Relaxed structures from a DFT study of O on P's site next to Si on Ga's site in GaP (F-43m)

They can include metastable forms and reference structures, such as a clean host or a free molecule. Learned potentials proposed many of the starting structures, and made any amorphous part.

A periodic cell (Ga127OP127Si, charge +2), relaxed in DD-r2SCAN (10.7% exact exchange):
256
Lattice="-10.888 10.888 10.888 10.888 -10.888 10.888 10.888 10.888 -10.888" pbc="T T T"
Ga 8.166 10.881 -8.162
P 6.797 6.793 -6.79
P 9.524 9.52 -6.802
P 6.812 12.252 -6.812
Ga 13.604 8.167 -5.452
Ga 16.328 5.441 -5.441
Ga 8.163 8.158 -5.441
Ga 5.446 10.9 -5.447
Ga 10.884 10.881 -5.444
P 12.246 4.081 -4.08
P 17.692 4.08 -4.079
P 4.11 6.836 -4.1
P 9.511 6.793 -4.075
P 6.808 9.534 -4.086
P 12.245 9.523 -4.085
P 4.087 17.681 -4.087
P 6.667 4.061 -3.946
Ga 16.329 2.72 -2.717
Ga 8.162 5.414 -2.723
Ga 13.61 5.445 -2.726
Ga 5.433 8.22 -2.711
Ga 10.886 8.157 -2.723
Ga 8.168 10.9 -2.725
Ga 5.454 13.617 -2.732
Ga 2.723 16.325 -2.723
Ga 5.253 2.674 -2.531
P 9.533 4.081 -1.359
P 14.97 4.085 -1.362
P 6.822 6.836 -1.388
P 12.25 6.806 -1.362
P 9.535 9.537 -1.369
P 4.083 9.568 -1.362
P 6.811 12.259 -1.364
P 4.084 14.966 -1.362
P 1.358 17.679 -1.358
P 1.418 1.378 -1.328
P 6.78 1.358 -1.327
P 1.35 6.836 -1.341
O 3.944 3.402 -1.222
Si 2.905 2.681 -0.183
Ga 0.009 -0.009 0.027
Ga 8.191 2.707 -0.014
Ga 13.61 2.72 -0.006
Ga 19.042 2.715 0.002
Ga 10.897 5.445 0
Ga 16.329 5.445 0.001
Ga 2.734 8.222 -0.012
Ga 8.195 8.203 0.021
Ga -0.005 10.901 0.004
Ga 5.452 10.919 0.01
Ga 2.714 13.617 0.008
Ga -0.006 16.323 0.007
Ga 5.445 16.325 -0.001
Ga 2.721 19.03 0
Ga 5.692 5.685 0.241
P 1.529 4 1.193
P 4.05 1.378 1.303
P -1.326 6.776 1.349
P 17.695 -1.365 1.364
P 9.528 1.355 1.362
P 14.971 1.361 1.357
P 6.829 4.054 1.379
P 12.251 4.082 1.358
P 4.062 6.836 1.371
P 9.533 6.809 1.362
P 1.358 9.534 1.363
P 6.809 9.545 1.365
P -1.37 12.251 1.371
P 4.081 12.259 1.37
P 1.341 14.964 1.38
P 6.806 14.968 1.362
P -1.368 17.683 1.369
P 4.08 17.678 1.364
P 1.359 20.393 1.362
Ga 2.694 -0.009 2.712
Ga 8.162 -0.006 2.716
Ga 13.605 0.005 2.713
Ga 0.065 2.693 2.657
Ga 5.416 2.723 2.725
Ga 10.892 2.722 2.716
Ga 16.331 2.721 2.718
Ga -2.709 5.435 2.713
Ga 2.744 5.401 2.702
Ga 13.613 5.444 2.721
Ga 0.005 8.158 2.717
Ga 10.897 8.172 2.729
Ga -2.724 10.886 2.732
Ga 2.718 10.901 2.727
Ga 8.177 10.901 2.733
Ga 5.448 13.616 2.733
Ga -2.729 16.322 2.733
Ga 2.714 16.323 2.728
Ga -0.009 19.037 2.731
Ga 8.196 5.463 2.752
Ga 5.465 8.204 2.752
Ga -0.031 13.61 2.752
P -1.305 4.072 4.027
P 1.373 6.776 4.048
P 4.08 -1.354 4.065
P 9.523 -1.36 4.08
P 14.978 -1.351 4.075
P 1.369 1.357 4.079
P 6.788 1.357 4.063
P 12.249 1.363 4.079
P 4.085 4.078 4.092
P 9.532 4.076 4.088
P 14.973 4.083 4.078
P -4.071 6.797 4.076
P 6.806 6.809 4.09
P 12.25 6.803 4.084
P -1.358 9.518 4.08
P 4.076 9.538 4.091
P 9.529 9.528 4.087
P -4.095 12.249 4.099
P 1.351 12.251 4.092
P 6.812 12.252 4.094
P -1.411 14.961 4.133
P 4.08 14.969 4.089
P 1.353 17.683 4.089
Ga 8.155 -2.716 5.437
Ga 13.589 -2.685 5.414
Ga 5.434 -0.002 5.44
Ga 10.876 0.013 5.433
Ga -2.691 2.721 5.412
Ga 8.15 2.723 5.437
Ga 13.609 2.728 5.437
Ga -5.435 5.438 5.436
Ga 0.009 5.435 5.431
Ga 10.892 5.446 5.449
Ga -2.719 8.16 5.441
Ga 2.721 8.151 5.433
Ga 13.616 8.157 5.446
Ga -0.01 10.886 5.446
Ga 2.72 13.608 5.448
Ga -5.443 16.302 5.447
Ga 2.719 2.715 5.455
Ga 5.447 5.449 5.456
Ga 8.173 8.172 5.454
Ga -5.443 10.888 5.46
Ga 5.45 10.894 5.454
Ga -2.797 13.608 5.518
Ga -0.011 16.322 5.451
P 4.081 -4.079 6.8
P 9.52 -4.079 6.804
P 6.799 -1.359 6.801
P 12.245 -1.343 6.801
P -1.354 1.364 6.798
P 4.081 1.356 6.807
P 9.515 1.364 6.798
P 14.974 1.371 6.799
P -4.061 4.078 6.783
P 1.363 4.083 6.804
P 6.8 4.08 6.806
P 12.247 4.08 6.804
P -1.354 6.797 6.793
P 4.082 6.806 6.806
P 9.523 6.799 6.808
P -4.086 9.52 6.808
P 1.356 9.518 6.794
P 6.809 9.529 6.81
P 12.238 9.509 6.809
P -1.378 12.249 6.817
P 4.081 12.248 6.808
Ga 13.368 -5.203 7.918
Ga 10.857 -2.684 8.145
Ga 10.884 -8.165 8.194
Ga 8.154 -5.439 8.163
Ga 5.44 -2.721 8.164
Ga 2.719 -0.007 8.168
Ga 8.155 0.006 8.16
Ga 13.6 0.031 8.157
Ga 0.004 2.721 8.167
Ga 5.439 2.72 8.169
Ga 10.877 2.728 8.161
Ga -2.714 5.438 8.157
Ga 2.721 5.445 8.169
Ga 8.162 5.441 8.17
Ga -5.44 8.146 8.162
Ga 10.884 8.149 8.173
Ga -0.006 8.164 8.16
Ga 5.446 8.167 8.169
Ga -2.738 10.888 8.165
Ga 2.721 10.878 8.16
Ga 8.17 10.886 8.175
Ga 0.004 13.602 8.164
P 9.518 -6.81 9.525
P 6.804 -4.082 9.528
P 4.084 -1.364 9.528
P 9.519 -1.35 9.534
P 1.365 1.361 9.526
P 6.802 1.36 9.529
P 12.24 1.371 9.529
P -1.356 4.083 9.524
P 4.084 4.085 9.528
P 9.521 4.081 9.529
P -4.08 6.793 9.523
P 1.357 6.808 9.525
P 6.81 6.809 9.529
P -6.805 9.504 9.527
P -1.373 9.529 9.525
P 4.082 9.524 9.526
P 9.545 9.534 9.53
P 1.361 12.242 9.523
P 6.803 12.244 9.529
Ga 10.907 -5.487 10.866
Ga 2.725 -2.723 10.889
Ga 8.177 -2.737 10.889
Ga 0.009 0.005 10.893
Ga 5.45 -0.01 10.889
Ga -2.716 2.728 10.889
Ga 2.728 2.72 10.888
Ga 8.162 2.72 10.89
Ga 0.001 5.444 10.885
Ga 5.447 5.445 10.888
Ga -2.725 8.157 10.882
Ga 2.721 8.165 10.885
Ga 8.173 8.167 10.894
Ga -5.438 10.846 10.89
Ga 0 10.882 10.881
Ga 5.441 10.881 10.89
P 9.531 -9.531 12.241
P 6.806 -6.805 12.247
P 1.364 -1.362 12.25
P -1.358 1.363 12.249
P 4.087 1.354 12.248
P 1.363 4.082 12.247
P -1.363 6.803 12.247
P 4.083 6.806 12.247
P 1.36 9.526 12.246
P 4.085 -4.081 12.252
P 6.815 -1.37 12.253
P 6.802 4.081 12.252
P -4.087 9.509 12.259
Ga 5.449 -2.724 13.615
Ga 2.729 -0.006 13.61
Ga 0.005 2.722 13.606
Ga 5.446 2.714 13.606
Ga -2.727 5.446 13.606
Ga 2.722 5.445 13.6
Ga -5.452 8.149 13.613
Ga -0.008 8.172 13.6
Ga 5.444 8.157 13.612
P 4.085 -1.359 14.983
P 1.359 1.355 14.969
P -1.366 4.076 14.966
P 4.081 4.081 14.965
P -4.086 6.799 14.975
P 1.36 6.809 14.964
Ga 0.006 -0.006 16.336
Ga -2.715 2.723 16.348
Ga 2.735 2.707 16.306
Ga -0.03 5.463 16.302
P -1.342 1.357 17.709
P 4.049 1.358 17.717
P 1.342 4.054 17.669
Ga 2.719 -0.042 19.048

A periodic cell (Ga127OP127Si), relaxed in DD-r2SCAN (10.7% exact exchange):
256
Lattice="-10.888 10.888 10.888 10.888 -10.888 10.888 10.888 10.888 -10.888" pbc="T T T"
Ga 10.894 10.874 -10.874
P 12.242 9.499 -9.499
Ga 10.893 8.122 -8.122
Ga 8.199 10.885 -8.148
P 9.545 9.517 -6.784
P 6.824 12.247 -6.803
P 12.233 6.734 -6.733
Ga 10.858 5.355 -5.355
Ga 16.334 5.435 -5.434
Ga 13.602 8.135 -5.419
Ga 8.16 8.165 -5.445
P 6.754 4.092 -4.092
P 9.513 6.799 -4.072
P 14.94 6.75 -4.061
P 6.796 9.528 -4.088
P 12.251 9.513 -4.065
P 12.13 3.889 -3.888
Ga 16.406 2.755 -2.755
Ga 8.108 5.465 -2.753
Ga 5.401 2.724 -2.724
Ga 13.592 5.367 -2.674
Ga 5.427 8.175 -2.728
Ga 10.885 8.152 -2.709
Ga 8.16 10.886 -2.722
Ga 5.446 13.612 -2.726
Si 10.662 2.569 -2.569
O 11.193 1.494 -1.494
P 1.357 1.359 -1.359
P 6.755 1.361 -1.361
P 17.719 1.359 -1.359
P 15.02 4.046 -1.372
P 4.055 4.093 -1.359
P 9.457 4.078 -1.396
P 6.778 6.808 -1.358
P 12.243 6.777 -1.358
P 4.076 9.535 -1.358
P 9.519 9.518 -1.36
P 1.358 12.248 -1.36
P 6.802 12.249 -1.359
P 4.077 14.963 -1.361
Ga 13.726 2.315 -0.374
Ga 10.719 0.166 -0.166
Ga 5.406 -0.006 0.006
Ga 16.41 -0.04 0.04
Ga 2.704 2.732 0.015
Ga 8.093 2.731 0.009
Ga 10.931 5.359 -0.008
Ga 16.347 5.424 -0.004
Ga 0.004 5.461 0.015
Ga 5.406 5.458 0.007
Ga 8.169 8.145 0
Ga 13.612 8.146 -0.005
Ga 2.71 8.182 0.009
Ga -0.004 10.892 0.005
Ga 5.447 10.885 0.007
Ga 10.884 10.883 -0.004
Ga 2.723 13.6 0.006
Ga 8.156 13.614 0.007
Ga 0.007 16.311 0.005
Ga 5.429 16.324 0.008
Ga 2.709 19.036 0.012
P 12.21 -1.207 1.208
P 12.334 3.868 1.156
P 15.035 1.336 1.349
P 9.54 6.749 1.329
P 14.971 6.776 1.344
P 12.243 9.51 1.347
P 6.775 -1.362 1.363
P 17.757 -1.388 1.388
P -1.343 1.363 1.37
P 4.058 1.359 1.373
P 9.463 1.397 1.365
P 1.362 4.111 1.39
P 6.763 4.101 1.367
P -1.35 6.825 1.383
P 4.065 6.826 1.378
P 1.355 9.541 1.378
P 6.808 9.515 1.365
P -1.369 12.248 1.37
P 4.086 12.246 1.373
P 9.525 12.248 1.356
P 1.363 14.954 1.375
P 6.791 14.972 1.377
P -1.343 17.672 1.372
P 4.065 17.675 1.38
Ga 10.888 -2.629 2.63
Ga 13.597 5.321 2.602
Ga 5.426 -2.73 2.73
Ga 16.336 -2.717 2.717
Ga 2.709 -0.012 2.741
Ga 8.132 0.002 2.721
Ga 13.613 0.021 2.669
Ga 0.005 2.731 2.737
Ga 5.415 2.727 2.732
Ga 10.918 2.728 2.66
Ga 16.355 2.716 2.711
Ga -2.711 5.448 2.727
Ga 8.161 5.438 2.72
Ga 10.891 8.127 2.698
Ga 5.436 8.174 2.741
Ga -2.719 10.888 2.743
Ga 2.724 10.893 2.742
Ga 8.171 10.882 2.72
Ga -0.003 13.597 2.736
Ga 2.709 5.49 2.769
Ga 0.003 8.191 2.761
Ga 5.432 13.606 2.753
Ga 2.714 16.307 2.753
P 12.236 -4.022 4.022
P 9.539 4.067 4.05
P 12.261 6.73 4.01
P 6.796 -4.084 4.084
P 17.686 -4.084 4.084
P 4.065 -1.38 4.101
P 9.52 -1.345 4.061
P 14.96 -1.348 4.054
P 1.359 1.362 4.099
P 6.781 1.362 4.086
P 12.248 1.361 4.053
P -1.351 4.097 4.098
P 4.069 4.098 4.1
P 14.972 4.065 4.056
P -4.082 6.805 4.083
P 6.806 6.805 4.084
P 4.083 9.544 4.113
P 9.538 9.505 4.063
P -1.348 9.559 4.139
P 1.355 12.246 4.111
P 6.819 12.247 4.089
P 4.052 14.949 4.138
P -1.375 14.96 4.089
P 1.373 6.878 4.159
Ga 10.893 -5.405 5.405
Ga 16.299 -5.43 5.43
Ga 8.166 -2.716 5.431
Ga 13.601 -2.701 5.419
Ga 10.885 0.013 5.424
Ga 16.328 0.004 5.426
Ga 8.167 2.722 5.427
Ga 13.609 2.713 5.424
Ga 10.89 5.428 5.419
Ga 16.324 5.435 5.427
Ga 13.597 8.119 5.398
Ga 8.177 8.161 5.44
Ga 10.892 10.874 5.428
Ga -2.78 13.641 5.423
Ga 0.007 -0.005 5.465
Ga 5.429 -0.008 5.452
Ga -2.714 2.726 5.45
Ga 2.714 2.729 5.46
Ga 0.002 5.47 5.461
Ga 5.436 5.461 5.453
Ga -2.727 8.168 5.451
Ga 0.043 10.897 5.529
Ga 5.459 10.892 5.464
Ga 2.704 13.562 5.521
Ga 2.709 8.287 5.567
P 6.864 -6.783 6.783
P 12.24 -6.782 6.782
P 9.541 -4.061 6.792
P 14.949 -4.067 6.794
P 6.791 -1.377 6.804
P 12.247 -1.344 6.792
P -1.359 1.361 6.815
P 4.077 1.361 6.813
P 9.518 1.357 6.796
P 14.973 1.364 6.796
P -4.081 4.091 6.802
P 1.357 4.097 6.819
P 6.807 4.086 6.797
P 12.246 4.069 6.792
P -1.349 6.839 6.821
P 4.084 6.832 6.823
P 9.537 6.791 6.792
P 14.957 6.788 6.79
P -4.125 9.521 6.787
P 6.83 9.526 6.806
P 12.25 9.498 6.777
P -1.431 12.284 6.81
P 4.132 12.26 6.843
P 1.446 9.733 7.021
Ga 10.894 -8.157 8.157
Ga 8.198 -5.426 8.163
Ga 13.593 -5.43 8.159
Ga 5.432 -2.753 8.171
Ga 10.893 -2.703 8.16
Ga 2.723 -0.005 8.177
Ga 8.156 -0.006 8.162
Ga 13.61 0.008 8.16
Ga -0.003 2.729 8.174
Ga 5.446 2.726 8.164
Ga 10.884 2.714 8.159
Ga 8.174 5.438 8.162
Ga 13.602 5.428 8.159
Ga -2.721 5.461 8.166
Ga 2.721 5.465 8.175
Ga -5.473 8.156 8.161
Ga 0.03 8.229 8.161
Ga 5.467 8.177 8.172
Ga 10.893 8.152 8.157
Ga -2.795 10.879 8.157
Ga 8.187 10.89 8.169
Ga 2.838 11.262 8.573
P 9.545 -6.795 9.531
P 6.819 -4.089 9.529
P 12.244 -4.067 9.53
P 4.086 -1.373 9.53
P 9.525 -1.356 9.528
P 1.358 1.361 9.529
P 6.802 1.359 9.527
P -1.37 4.092 9.531
P 4.085 4.092 9.524
P 9.529 4.073 9.527
P -4.107 6.802 9.526
P 1.36 6.835 9.527
P 6.824 6.803 9.529
P 12.247 6.789 9.527
P -6.83 9.515 9.529
P -1.425 9.523 9.491
P 9.545 9.518 9.525
P 4.147 9.539 9.552
Ga 8.187 -8.169 10.886
Ga 8.171 -2.719 10.895
Ga 5.447 -0.006 10.892
Ga 2.722 2.728 10.88
Ga 8.16 2.722 10.89
Ga -0.003 5.464 10.875
Ga 5.44 5.462 10.885
Ga 8.199 8.148 10.891
Ga -2.756 8.167 10.887
Ga 2.725 8.219 10.868
P 4.076 1.358 12.241
P 1.359 4.096 12.232
P 6.796 4.088 12.249
P -1.368 6.827 12.233
P 4.072 6.834 12.237
P 6.83 -6.806 12.25
P 6.808 -1.365 12.261
Ga 5.436 -2.741 13.602
Ga 2.71 -0.009 13.594
Ga 0.005 2.728 13.591
Ga 5.427 2.728 13.601
Ga 8.16 5.445 13.612
Ga -2.722 5.457 13.605
Ga 2.713 5.469 13.589
P -1.347 4.096 14.949
P 4.065 -1.377 14.951
P 1.356 1.359 14.955
P 6.778 1.358 14.969
P 4.061 4.094 14.955
Ga 5.406 -0.006 16.318
Ga -2.69 2.726 16.315
Ga 2.705 2.729 16.318
P -1.343 1.357 17.683
P 4.055 1.359 17.683
Ga 2.704 -0.014 19.044

A periodic cell (Ga127OP127Si, charge +2), relaxed in r2SCAN:
256
Lattice="-10.9039 10.9039 10.9039 10.9039 -10.9039 10.9039 10.9039 10.9039 -10.9039" pbc="T T T"
Ga 8.178 10.897 -8.174
P 6.807 6.803 -6.8
P 9.538 9.534 -6.812
P 6.821 12.269 -6.822
Ga 13.623 8.179 -5.46
Ga 5.454 10.915 -5.454
Ga 10.899 10.897 -5.452
Ga 16.352 5.449 -5.449
Ga 8.174 8.17 -5.449
P 12.264 4.087 -4.086
P 17.717 4.086 -4.085
P 4.116 6.844 -4.105
P 9.526 6.803 -4.081
P 6.818 9.547 -4.092
P 12.263 9.537 -4.091
P 4.093 17.707 -4.093
P 6.679 4.069 -3.954
Ga 16.352 2.724 -2.722
Ga 8.175 5.423 -2.727
Ga 13.63 5.453 -2.73
Ga 5.441 8.231 -2.715
Ga 10.902 8.169 -2.726
Ga 8.18 10.915 -2.728
Ga 5.462 13.637 -2.736
Ga 2.727 16.349 -2.727
Ga 5.264 2.679 -2.538
P 9.547 4.087 -1.361
P 14.992 4.091 -1.364
P 6.831 6.844 -1.39
P 12.269 6.815 -1.364
P 4.089 9.581 -1.364
P 9.548 9.55 -1.371
P 6.821 12.277 -1.366
P 4.09 14.988 -1.364
P 1.36 17.704 -1.36
P 1.421 1.381 -1.33
P 6.791 1.36 -1.329
P 1.353 6.845 -1.343
O 3.949 3.418 -1.223
Si 2.909 2.688 -0.183
Ga 0.009 -0.008 0.027
Ga 8.203 2.712 -0.013
Ga 13.63 2.723 -0.006
Ga 19.07 2.719 0.002
Ga 10.913 5.453 0
Ga 16.353 5.452 0.001
Ga 2.738 8.233 -0.012
Ga 8.206 8.213 0.021
Ga -0.005 10.917 0.004
Ga 5.46 10.934 0.009
Ga 2.718 13.637 0.008
Ga -0.006 16.347 0.007
Ga 5.453 16.349 -0.001
Ga 2.725 19.058 0
Ga 5.694 5.687 0.236
P 1.529 4.007 1.196
P 4.056 1.381 1.305
P 17.721 -1.367 1.366
P 9.543 1.356 1.364
P 14.993 1.363 1.359
P 6.839 4.06 1.381
P 12.269 4.088 1.36
P -1.329 6.786 1.351
P 4.068 6.845 1.373
P 9.548 6.819 1.364
P 1.36 9.548 1.365
P 6.819 9.559 1.367
P -1.372 12.268 1.373
P 4.087 12.277 1.372
P 1.344 14.986 1.382
P -1.369 17.709 1.371
P 4.086 17.704 1.366
P 1.361 20.423 1.364
Ga 2.698 -0.008 2.716
Ga 8.174 -0.006 2.72
Ga 13.625 0.005 2.718
Ga 0.064 2.697 2.661
Ga 5.424 2.727 2.729
Ga 10.908 2.726 2.72
Ga 16.355 2.725 2.722
Ga -2.713 5.443 2.717
Ga 2.747 5.409 2.707
Ga 13.633 5.452 2.725
Ga 0.004 8.17 2.721
Ga 10.913 8.184 2.733
Ga -2.728 10.902 2.736
Ga 2.722 10.917 2.73
Ga 8.189 10.917 2.737
Ga 5.456 13.635 2.736
Ga -2.733 16.346 2.737
Ga 2.718 16.347 2.732
Ga -0.009 19.065 2.735
Ga 8.207 5.472 2.755
Ga 5.473 8.215 2.755
Ga -0.03 13.63 2.756
P -1.308 4.078 4.034
P 4.086 -1.356 4.071
P 9.537 -1.362 4.086
P 15 -1.354 4.081
P 1.371 1.359 4.085
P 6.798 1.359 4.07
P 12.267 1.365 4.085
P 4.091 4.084 4.098
P 9.546 4.082 4.093
P 14.995 4.089 4.084
P -4.077 6.807 4.082
P 1.375 6.786 4.055
P 6.816 6.819 4.096
P 12.268 6.813 4.09
P -1.36 9.532 4.086
P 9.543 9.542 4.093
P 4.082 9.551 4.096
P -4.101 12.267 4.105
P 1.353 12.268 4.098
P 6.822 12.27 4.1
P -1.413 14.983 4.138
P 4.086 14.991 4.095
P 1.355 17.709 4.095
Ga 8.167 -2.72 5.445
Ga 13.608 -2.69 5.424
Ga 5.442 -0.002 5.448
Ga 10.892 0.013 5.441
Ga -2.695 2.725 5.421
Ga 8.162 2.727 5.444
Ga 13.629 2.732 5.445
Ga -5.443 5.446 5.444
Ga 0.009 5.443 5.439
Ga -2.723 8.172 5.449
Ga 2.725 8.163 5.441
Ga 2.723 2.719 5.463
Ga 5.455 5.456 5.464
Ga 10.908 5.454 5.457
Ga 8.185 8.184 5.462
Ga 13.636 8.169 5.454
Ga -5.451 10.905 5.468
Ga -0.01 10.902 5.454
Ga 5.458 10.91 5.462
Ga -2.8 13.627 5.525
Ga 2.724 13.628 5.456
Ga -5.451 16.326 5.455
Ga -0.011 16.346 5.459
P 4.087 -4.085 6.81
P 9.533 -4.085 6.814
P 6.809 -1.361 6.811
P 12.262 -1.345 6.811
P -1.356 1.365 6.808
P 4.087 1.358 6.817
P 9.529 1.366 6.808
P 14.995 1.373 6.809
P -4.068 4.084 6.793
P 1.365 4.089 6.814
P 6.81 4.086 6.816
P 12.265 4.086 6.814
P -1.357 6.807 6.803
P 4.088 6.816 6.816
P 9.537 6.809 6.818
P -4.092 9.534 6.818
P 1.358 9.532 6.804
P 6.819 9.543 6.82
P 12.257 9.523 6.819
P -1.379 12.267 6.826
P 4.087 12.266 6.818
Ga 13.393 -5.217 7.936
Ga 10.9 -8.177 8.205
Ga 8.166 -5.447 8.175
Ga 5.448 -2.725 8.176
Ga 10.874 -2.689 8.156
Ga 2.723 -0.007 8.18
Ga 8.168 0.006 8.172
Ga 13.62 0.03 8.17
Ga 0.004 2.725 8.179
Ga 5.447 2.724 8.181
Ga 10.893 2.731 8.173
Ga -2.718 5.446 8.169
Ga 8.174 5.449 8.182
Ga 2.724 5.452 8.181
Ga -5.448 8.158 8.174
Ga -0.006 8.176 8.172
Ga 5.454 8.179 8.181
Ga 10.9 8.162 8.185
Ga -2.742 10.905 8.177
Ga 2.725 10.894 8.172
Ga 8.181 10.902 8.187
Ga 0.004 13.622 8.176
P 9.531 -6.82 9.539
P 6.813 -4.088 9.542
P 4.09 -1.366 9.542
P 9.533 -1.353 9.547
P 1.366 1.363 9.54
P 6.812 1.362 9.543
P 12.258 1.373 9.543
P -1.359 4.089 9.538
P 4.09 4.091 9.542
P 9.535 4.087 9.543
P -4.086 6.803 9.537
P 1.359 6.817 9.539
P 6.82 6.819 9.542
P -6.815 9.518 9.541
P -1.375 9.543 9.539
P 4.088 9.538 9.54
P 9.559 9.548 9.544
P 1.363 12.26 9.537
P 6.813 12.262 9.543
Ga 10.923 -5.495 10.882
Ga 2.729 -2.727 10.905
Ga 8.188 -2.741 10.904
Ga 0.008 0.005 10.909
Ga 5.458 -0.01 10.904
Ga -2.72 2.732 10.904
Ga 2.732 2.723 10.904
Ga 8.174 2.724 10.906
Ga 0.001 5.452 10.901
Ga 5.455 5.453 10.904
Ga -2.729 8.169 10.897
Ga 2.725 8.177 10.901
Ga 8.185 8.179 10.91
Ga -5.446 10.863 10.906
Ga 0 10.898 10.897
Ga 5.449 10.897 10.906
P 9.544 -9.545 12.259
P 6.816 -6.815 12.265
P 4.09 -4.086 12.27
P 1.366 -1.364 12.268
P 6.825 -1.372 12.271
P -1.36 1.365 12.267
P 4.093 1.356 12.266
P -4.088 4.086 12.268
P 1.365 4.088 12.264
P 6.812 4.087 12.269
P -1.365 6.813 12.265
P 4.089 6.815 12.265
P -4.094 9.523 12.277
P 1.362 9.54 12.263
Ga 5.457 -2.728 13.635
Ga 2.733 -0.005 13.63
Ga 0.005 2.726 13.625
Ga 5.454 2.718 13.625
Ga -2.731 5.454 13.626
Ga 2.726 5.453 13.62
Ga -5.46 8.161 13.633
Ga -0.008 8.184 13.62
Ga 5.452 8.169 13.632
P 4.091 -1.361 15.005
P 1.361 1.356 14.991
P -1.368 4.082 14.988
P 4.087 4.087 14.987
P -4.092 6.809 14.996
P 1.362 6.819 14.986
Ga 2.739 2.712 16.33
Ga -0.029 5.472 16.327
Ga 0.006 -0.006 16.36
Ga -2.719 2.727 16.371
P -1.344 1.359 17.735
P 4.055 1.36 17.743
P 1.345 4.06 17.695
Ga 2.723 -0.041 19.076
